Relaxed structures: I4/mmm MoSi2(001) on P63mc AlN(10-10)

3 cells of MoSi2(001) on 2 of AlN(10-10), with [100] along [1-210]; the film is strained by +3.6% and −3.0% in the plane and +0.4% along its normal. The learned potential PET-MAD placed the film on the substrate, for up to three pairs of terminations. DFT then relaxed up to 6 Å on each side of the interface, with the rest of the substrate held and the rest of the film rigid, and the same atoms of each slab alone.

The strained slab of I4/mmm MoSi2(001) alone (9 Mo and 18 Si atoms), relaxed in r2SCAN+rVV10:
27
Lattice="3.1016 0 0 0 9.9436 0 0 0 24" pbc="T T F"
Si 1.549 2.89 6.925
Si 1.549 6.205 6.925
Si 1.549 9.519 6.925
Mo 3.1 1.233 8.122
Mo 3.1 4.548 8.122
Mo 3.1 7.862 8.122
Si 1.549 2.89 9.406
Si 1.549 6.205 9.406
Si 1.549 9.519 9.406
Si 3.098 1.233 10.706
Si 3.098 4.548 10.706
Si 3.098 7.862 10.706
Mo 1.547 2.89 12.003
Mo 1.547 6.205 12.003
Mo 1.547 9.52 12.003
Si 3.097 1.234 13.275
Si 3.097 4.548 13.275
Si 3.097 7.863 13.275
Si 1.548 2.889 14.579
Si 1.548 6.203 14.579
Si 1.548 9.518 14.579
Mo 3.098 1.23 15.829
Mo 3.098 4.545 15.829
Mo 3.098 7.859 15.829
Si 1.55 2.886 17.072
Si 1.55 6.201 17.072
Si 1.55 9.515 17.072
